Relaxed crystal structures

Ca8Mn15BeP16 (P1), relaxed in r2SCAN:
{"group": "P1", "cell": {"a": 10.705, "b": 10.659, "c": 7.928, "alpha": 112.65, "beta": 67.23, "gamma": 98.2}, "sites": [["Ca", "1a", 0, 0, 0], ["Ca", "1a", 0.1276, 0.3752, 0.0012], ["Ca", "1a", 0.2504, 0.7489, -0.0012], ["Ca", "1a", 0.3761, 0.1271, -0.0001], ["Ca", "1a", 0.4996, 0.4996, -0.0001], ["Ca", "1a", 0.6236, 0.8773, 0.0008], ["Ca", "1a", 0.7494, 0.2508, 0.0013], ["Ca", "1a", 0.8731, 0.6225, 0.002], ["Be", "1a", 0.4475, 0.3868, 0.3787], ["Mn", "1a", 0.0752, 0.2632, 0.3736], ["Mn", "1a", 0.1981, 0.6359, 0.3803], ["Mn", "1a", 0.3231, 0.0154, 0.3738], ["Mn", "1a", 0.5701, 0.7569, 0.3729], ["Mn", "1a", 0.6956, 0.1344, 0.3731], ["Mn", "1a", 0.8201, 0.511, 0.3813], ["Mn", "1a", 0.9473, 0.8865, 0.3733], ["Mn", "1a", 0.927, 0.7382, 0.6261], ["Mn", "1a", 0.0522, 0.1122, 0.626], ["Mn", "1a", 0.1791, 0.4873, 0.6237], ["Mn", "1a", 0.3036, 0.8654, 0.6262], ["Mn", "1a", 0.4275, 0.2416, 0.6223], ["Mn", "1a", 0.5504, 0.6143, 0.6226], ["Mn", "1a", 0.6781, 0.992, 0.6254], ["Mn", "1a", 0.8048, 0.3642, 0.6264], ["P", "1a", 0.9847, 0.3486, 0.7346], ["P", "1a", 0.1088, 0.7244, 0.7343], ["P", "1a", 0.234, 0.1025, 0.7349], ["P", "1a", 0.3608, 0.4722, 0.7259], ["P", "1a", 0.4838, 0.8511, 0.7337], ["P", "1a", 0.6074, 0.2259, 0.7333], ["P", "1a", 0.7316, 0.6, 0.7355], ["P", "1a", 0.8572, 0.9754, 0.735], ["P", "1a", 0.0168, 0.6475, 0.2665], ["P", "1a", 0.1417, 0.0243, 0.2645], ["P", "1a", 0.2769, 0.4006, 0.2728], ["P", "1a", 0.3906, 0.7769, 0.2659], ["P", "1a", 0.5139, 0.1628, 0.2707], ["P", "1a", 0.6326, 0.5178, 0.2717], ["P", "1a", 0.7654, 0.8982, 0.2648], ["P", "1a", 0.8931, 0.275, 0.2667]]}

Ca8Mn15SiBP15 (P1), relaxed in r2SCAN:
{"group": "P1", "cell": {"a": 10.652, "b": 10.654, "c": 7.922, "alpha": 112.65, "beta": 67.46, "gamma": 98.18}, "sites": [["Ca", "1a", 0, 0, 0], ["Ca", "1a", 0.1316, 0.3736, -0.0078], ["Ca", "1a", 0.251, 0.7486, -0.0056], ["Ca", "1a", 0.3749, 0.1244, -0.0007], ["Ca", "1a", 0.5018, 0.4984, -0.0084], ["Ca", "1a", 0.6236, 0.877, -0.0022], ["Ca", "1a", 0.752, 0.2487, -0.0029], ["Ca", "1a", 0.8731, 0.6224, -0.0017], ["B", "1a", 0.449, 0.3876, 0.378], ["Mn", "1a", 0.0785, 0.2629, 0.3809], ["Mn", "1a", 0.2052, 0.6333, 0.3728], ["Mn", "1a", 0.322, 0.0183, 0.3811], ["Mn", "1a", 0.5718, 0.7544, 0.3715], ["Mn", "1a", 0.6979, 0.1423, 0.3736], ["Mn", "1a", 0.8187, 0.5085, 0.3725], ["Mn", "1a", 0.9462, 0.8807, 0.3696], ["Mn", "1a", 0.9253, 0.7381, 0.6232], ["Mn", "1a", 0.0515, 0.1132, 0.624], ["Mn", "1a", 0.1727, 0.4934, 0.6276], ["Mn", "1a", 0.2996, 0.8638, 0.6235], ["Mn", "1a", 0.4301, 0.2359, 0.6272], ["Mn", "1a", 0.5562, 0.6188, 0.6245], ["Mn", "1a", 0.6765, 0.9869, 0.6226], ["Mn", "1a", 0.8031, 0.3624, 0.6235], ["P", "1a", 0.983, 0.3499, 0.7348], ["P", "1a", 0.106, 0.7269, 0.7343], ["P", "1a", 0.2329, 0.0992, 0.7343], ["Si", "1a", 0.3676, 0.4685, 0.7025], ["P", "1a", 0.4826, 0.8506, 0.7317], ["P", "1a", 0.6109, 0.2241, 0.7345], ["P", "1a", 0.734, 0.5999, 0.7333], ["P", "1a", 0.8574, 0.9732, 0.7312], ["P", "1a", 0.0179, 0.6451, 0.2641], ["P", "1a", 0.1416, 0.0241, 0.2655], ["P", "1a", 0.2898, 0.3992, 0.2815], ["P", "1a", 0.3922, 0.7794, 0.2636], ["P", "1a", 0.5087, 0.1795, 0.2813], ["P", "1a", 0.6193, 0.508, 0.2778], ["P", "1a", 0.763, 0.8995, 0.2641], ["P", "1a", 0.8988, 0.2748, 0.2633]]}

Ca8Mn15CoP16 (P1), relaxed in r2SCAN:
{"group": "P1", "cell": {"a": 10.681, "b": 10.714, "c": 7.92, "alpha": 112.66, "beta": 67.28, "gamma": 98.23}, "sites": [["Ca", "1a", 0, 0, 0], ["Ca", "1a", 0.1265, 0.3754, 0.0006], ["Ca", "1a", 0.2501, 0.7485, -0.0004], ["Ca", "1a", 0.3755, 0.1281, 0.0038], ["Ca", "1a", 0.5001, 0.4997, 0.0036], ["Ca", "1a", 0.6242, 0.8768, 0.0015], ["Ca", "1a", 0.7506, 0.2498, 0.0004], ["Ca", "1a", 0.875, 0.6235, 0.0002], ["Co", "1a", 0.4476, 0.3862, 0.3802], ["Mn", "1a", 0.0766, 0.2629, 0.3736], ["Mn", "1a", 0.1967, 0.6353, 0.3796], ["Mn", "1a", 0.3238, 0.0084, 0.3735], ["Mn", "1a", 0.574, 0.7598, 0.3749], ["Mn", "1a", 0.6954, 0.1383, 0.3812], ["Mn", "1a", 0.8219, 0.5065, 0.375], ["Mn", "1a", 0.9492, 0.8827, 0.373], ["Mn", "1a", 0.9274, 0.742, 0.6274], ["Mn", "1a", 0.0537, 0.1136, 0.6196], ["Mn", "1a", 0.1844, 0.4846, 0.6169], ["Mn", "1a", 0.3001, 0.8675, 0.6282], ["Mn", "1a", 0.4268, 0.2428, 0.6281], ["Mn", "1a", 0.5547, 0.6138, 0.6216], ["Mn", "1a", 0.6746, 0.988, 0.6257], ["Mn", "1a", 0.8021, 0.3669, 0.6276], ["P", "1a", 0.9858, 0.35, 0.7339], ["P", "1a", 0.1094, 0.7228, 0.7337], ["P", "1a", 0.2327, 0.1018, 0.7338], ["P", "1a", 0.3636, 0.4739, 0.7266], ["P", "1a", 0.4824, 0.8492, 0.7359], ["P", "1a", 0.6088, 0.225, 0.7342], ["P", "1a", 0.7327, 0.6012, 0.7354], ["P", "1a", 0.8582, 0.9757, 0.7337], ["P", "1a", 0.0169, 0.6483, 0.2666], ["P", "1a", 0.1422, 0.0248, 0.2654], ["P", "1a", 0.2718, 0.4001, 0.2642], ["P", "1a", 0.3915, 0.7748, 0.267], ["P", "1a", 0.5134, 0.1582, 0.2727], ["P", "1a", 0.6355, 0.52, 0.2709], ["P", "1a", 0.7658, 0.9008, 0.2658], ["P", "1a", 0.8923, 0.2738, 0.2666]]}

BaCa7Mn15BeP16 (P3m1), relaxed in r2SCAN:
{"group": "P3m1", "cell": {"a": 8.124, "c": 13.783}, "sites": [["Ba", "1a", 0, 0, 0.0054], ["Ca", "3d", 0.5008, 0.4992, 0.0008], ["Ca", "1a", 0, 0, 0.4994], ["Ca", "3d", 0.5001, 0.4999, 0.4993], ["Be", "1c", "2/3", "1/3", 0.1973], ["Mn", "3d", 0.1673, 0.8327, 0.1923], ["Mn", "1b", "1/3", "2/3", 0.3144], ["Mn", "3d", 0.8314, 0.1686, 0.3148], ["Mn", "1c", "2/3", "1/3", 0.6864], ["Mn", "3d", 0.167, 0.833, 0.6846], ["Mn", "1b", "1/3", "2/3", 0.8088], ["Mn", "3d", 0.833, 0.167, 0.8081], ["P", "1b", "1/3", "2/3", 0.1342], ["P", "3d", 0.8211, 0.1789, 0.1422], ["P", "1c", "2/3", "1/3", 0.3672], ["P", "3d", 0.1663, 0.8337, 0.3682], ["P", "1b", "1/3", "2/3", 0.6275], ["P", "3d", 0.8331, 0.1669, 0.6316], ["P", "1c", "2/3", "1/3", 0.8659], ["P", "3d", 0.1695, 0.8305, 0.8611]]}

BaCa7Mn15BeP16 (P3m1), relaxed in HSE06:
{"group": "P3m1", "cell": {"a": 8.278, "c": 13.8}, "sites": [["Ba", "1a", 0, 0, 0.0054], ["Ca", "3d", 0.5009, 0.4991, 0.0007], ["Ca", "1a", 0, 0, 0.5001], ["Ca", "3d", 0.5005, 0.4995, 0.4993], ["Be", "1c", "2/3", "1/3", 0.1959], ["Mn", "3d", 0.1672, 0.8328, 0.1912], ["Mn", "1b", "1/3", "2/3", 0.3137], ["Mn", "3d", 0.8321, 0.1679, 0.3162], ["Mn", "1c", "2/3", "1/3", 0.6864], ["Mn", "3d", 0.1674, 0.8326, 0.6846], ["Mn", "1b", "1/3", "2/3", 0.8059], ["Mn", "3d", 0.8331, 0.1669, 0.8091], ["P", "1b", "1/3", "2/3", 0.1314], ["P", "3d", 0.8198, 0.1802, 0.1394], ["P", "1c", "2/3", "1/3", 0.3688], ["P", "3d", 0.1669, 0.8331, 0.371], ["P", "1b", "1/3", "2/3", 0.6257], ["P", "3d", 0.8331, 0.1669, 0.6286], ["P", "1c", "2/3", "1/3", 0.8682], ["P", "3d", 0.1701, 0.8299, 0.8647]]}

Ca8Mn15BeP16 (P3m1), relaxed in r2SCAN:
{"group": "P3m1", "cell": {"a": 8.093, "c": 13.589}, "sites": [["Ca", "1a", 0, 0, 0.0054], ["Ca", "3d", 0.5005, 0.4995, 0.0042], ["Ca", "1a", 0, 0, 0.5028], ["Ca", "3d", 0.5004, 0.4996, 0.5023], ["Be", "1c", "2/3", "1/3", 0.1931], ["Mn", "3d", 0.1662, 0.8338, 0.1917], ["Mn", "1b", "1/3", "2/3", 0.3162], ["Mn", "3d", 0.8321, 0.1679, 0.3144], ["Mn", "1c", "2/3", "1/3", 0.6933], ["Mn", "3d", 0.1665, 0.8335, 0.6913], ["Mn", "1b", "1/3", "2/3", 0.8137], ["Mn", "3d", 0.8337, 0.1663, 0.8153], ["P", "1b", "1/3", "2/3", 0.1364], ["P", "3d", 0.8264, 0.1736, 0.1386], ["P", "1c", "2/3", "1/3", 0.3647], ["P", "3d", 0.1662, 0.8338, 0.3701], ["P", "1b", "1/3", "2/3", 0.6358], ["P", "3d", 0.8328, 0.1672, 0.6358], ["P", "1c", "2/3", "1/3", 0.8705], ["P", "3d", 0.1668, 0.8332, 0.8712]]}

BaCa7Mn15BeP16 (Cm), relaxed in r2SCAN:
{"group": "Cm", "cell": {"a": 13.785, "b": 8.141, "c": 14.046, "beta": 90}, "sites": [["Ba", "2a", 0.5027, 0, 0.0033], ["Ca", "2a", 0.0004, 0, 0.0004], ["Ca", "4b", 0.0004, 0.248, 0.252], ["Ca", "2a", 0.0006, 0, 0.4974], ["Ca", "2a", 0.5002, 0, 0.4987], ["Ca", "4b", -0.0002, 0.2481, 0.7486], ["Be", "2a", 0.1917, 0, 0.1705], ["Mn", "2a", 0.689, 0, 0.167], ["Mn", "4b", 0.1902, 0.2492, 0.4152], ["Mn", "2a", 0.1863, 0, 0.6638], ["Mn", "2a", 0.686, 0, 0.6624], ["Mn", "4b", 0.1897, 0.2466, 0.9177], ["Mn", "4b", 0.3123, 0.2501, 0.0854], ["Mn", "2a", 0.3088, 0, 0.3337], ["Mn", "2a", 0.8124, 0, 0.3346], ["Mn", "4b", 0.3127, 0.246, 0.5828], ["Mn", "2a", 0.3115, 0, 0.8333], ["Mn", "2a", 0.8087, 0, 0.826], ["P", "2a", 0.3593, 0, 0.1724], ["P", "2a", 0.8678, 0, 0.1674], ["P", "4b", 0.3665, 0.249, 0.4164], ["P", "2a", 0.3665, 0, 0.6672], ["P", "2a", 0.8692, 0, 0.6648], ["P", "4b", 0.3627, 0.2581, 0.9141], ["P", "4b", 0.14, 0.2307, 0.0913], ["P", "2a", 0.135, 0, 0.3276], ["P", "2a", 0.6335, 0, 0.3339], ["P", "4b", 0.1333, 0.2486, 0.5805], ["P", "2a", 0.133, 0, 0.8328], ["P", "2a", 0.6362, 0, 0.8279]]}

Ca7MgMn15BeP16 (P1), relaxed in r2SCAN:
{"group": "P1", "cell": {"a": 10.626, "b": 10.678, "c": 7.87, "alpha": 112.68, "beta": 67.31, "gamma": 98.17}, "sites": [["Ca", "1a", 0, 0, 0], ["Ca", "1a", 0.1274, 0.3739, -0.0012], ["Ca", "1a", 0.2502, 0.7491, -0.0026], ["Mg", "1a", 0.3742, 0.1266, 0.0003], ["Ca", "1a", 0.4992, 0.4996, -0.0017], ["Ca", "1a", 0.6232, 0.8792, 0.002], ["Ca", "1a", 0.7475, 0.2512, 0.0004], ["Ca", "1a", 0.872, 0.6239, 0.0012], ["Be", "1a", 0.4473, 0.3875, 0.3772], ["Mn", "1a", 0.0784, 0.2591, 0.3703], ["Mn", "1a", 0.1979, 0.6292, 0.3705], ["Mn", "1a", 0.327, 0.0117, 0.3713], ["Mn", "1a", 0.5689, 0.7627, 0.3828], ["Mn", "1a", 0.6922, 0.1381, 0.3787], ["Mn", "1a", 0.8196, 0.5069, 0.373], ["Mn", "1a", 0.9517, 0.8851, 0.3704], ["Mn", "1a", 0.9285, 0.7414, 0.6254], ["Mn", "1a", 0.0517, 0.1156, 0.625], ["Mn", "1a", 0.1805, 0.4862, 0.6188], ["Mn", "1a", 0.2994, 0.8683, 0.6276], ["Mn", "1a", 0.4245, 0.2408, 0.6194], ["Mn", "1a", 0.552, 0.615, 0.6245], ["Mn", "1a", 0.6748, 0.9915, 0.6267], ["Mn", "1a", 0.7999, 0.3659, 0.6268], ["P", "1a", 0.9842, 0.3506, 0.7338], ["P", "1a", 0.108, 0.7221, 0.7326], ["P", "1a", 0.2336, 0.1021, 0.7381], ["P", "1a", 0.3592, 0.4743, 0.7248], ["P", "1a", 0.4796, 0.8556, 0.7404], ["P", "1a", 0.6018, 0.225, 0.7366], ["P", "1a", 0.7326, 0.6018, 0.735], ["P", "1a", 0.8584, 0.9761, 0.7335], ["P", "1a", 0.016, 0.6478, 0.2637], ["P", "1a", 0.1466, 0.0255, 0.2595], ["P", "1a", 0.2799, 0.393, 0.2627], ["P", "1a", 0.3911, 0.7757, 0.2655], ["P", "1a", 0.5105, 0.1629, 0.2643], ["P", "1a", 0.631, 0.52, 0.2716], ["P", "1a", 0.7642, 0.9009, 0.2665], ["P", "1a", 0.8924, 0.2735, 0.2656]]}

Ca5MgMn11BeP12 (P1), relaxed in r2SCAN:
{"group": "P1", "cell": {"a": 12.064, "b": 6.951, "c": 7.862, "alpha": 89.91, "beta": 120.87, "gamma": 90.26}, "sites": [["Ca", "1a", 0, 0, 0], ["Ca", "1a", 0.3305, 0.0049, -0.0007], ["Ca", "1a", 0.6684, 0.006, 0.0012], ["Ca", "1a", 0.1645, 0.5019, -0.0013], ["Ca", "1a", 0.4984, 0.5053, -0.0006], ["Mg", "1a", 0.834, 0.5027, -0.0005], ["Be", "1a", 0.1253, 0.3356, 0.377], ["Mn", "1a", 0.4572, 0.334, 0.375], ["Mn", "1a", 0.7935, 0.3407, 0.3718], ["Mn", "1a", 0.2883, 0.8352, 0.3772], ["Mn", "1a", 0.6269, 0.8352, 0.3797], ["Mn", "1a", 0.9589, 0.84, 0.3673], ["Mn", "1a", 0.3748, 0.1732, 0.6254], ["Mn", "1a", 0.7079, 0.1699, 0.6292], ["Mn", "1a", 0.0388, 0.1711, 0.6202], ["Mn", "1a", 0.2021, 0.6632, 0.6177], ["Mn", "1a", 0.5409, 0.6724, 0.6276], ["Mn", "1a", 0.8745, 0.6661, 0.6231], ["P", "1a", 0.2405, 0.3368, 0.7256], ["P", "1a", 0.5826, 0.3407, 0.7407], ["P", "1a", 0.9106, 0.3376, 0.7387], ["P", "1a", 0.4074, 0.8369, 0.733], ["P", "1a", 0.747, 0.8306, 0.7388], ["P", "1a", 0.0771, 0.8371, 0.7315], ["P", "1a", 0.2483, 0.1765, 0.272], ["P", "1a", 0.5887, 0.1701, 0.2663], ["P", "1a", 0.9302, 0.1844, 0.2639], ["P", "1a", 0.0835, 0.6472, 0.2626], ["P", "1a", 0.4204, 0.6729, 0.266], ["P", "1a", 0.7546, 0.6706, 0.2581]]}

Ca5Mn11BeZnP12 (P1), relaxed in r2SCAN:
{"group": "P1", "cell": {"a": 12.126, "b": 6.965, "c": 7.862, "alpha": 89.93, "beta": 120.66, "gamma": 90.39}, "sites": [["Ca", "1a", 0, 0, 0], ["Ca", "1a", 0.334, 0.0139, 0.0023], ["Ca", "1a", 0.6676, 0.0158, 0.002], ["Ca", "1a", 0.1723, 0.5114, 0.0006], ["Ca", "1a", 0.5038, 0.5142, 0.0029], ["Zn", "1a", 0.9196, 0.4367, 0.0446], ["Be", "1a", 0.1361, 0.3372, 0.3916], ["Mn", "1a", 0.4588, 0.3465, 0.3824], ["Mn", "1a", 0.7944, 0.3549, 0.3793], ["Mn", "1a", 0.2884, 0.8425, 0.3727], ["Mn", "1a", 0.6246, 0.8498, 0.3777], ["Mn", "1a", 0.9571, 0.8406, 0.3679], ["Mn", "1a", 0.3727, 0.1726, 0.6233], ["Mn", "1a", 0.7081, 0.1885, 0.6315], ["Mn", "1a", 0.0448, 0.177, 0.6252], ["Mn", "1a", 0.2062, 0.6717, 0.6222], ["Mn", "1a", 0.5481, 0.6792, 0.6334], ["Mn", "1a", 0.8704, 0.6844, 0.6318], ["P", "1a", 0.2441, 0.3447, 0.7286], ["P", "1a", 0.5746, 0.3451, 0.7352], ["P", "1a", 0.9156, 0.3482, 0.745], ["P", "1a", 0.408, 0.8415, 0.7329], ["P", "1a", 0.7447, 0.8546, 0.7384], ["P", "1a", 0.0786, 0.844, 0.7318], ["P", "1a", 0.2481, 0.1831, 0.2699], ["P", "1a", 0.5897, 0.1865, 0.2685], ["P", "1a", 0.9314, 0.1896, 0.2703], ["P", "1a", 0.0872, 0.6534, 0.267], ["P", "1a", 0.4222, 0.6809, 0.2678], ["P", "1a", 0.7546, 0.6859, 0.2717]]}
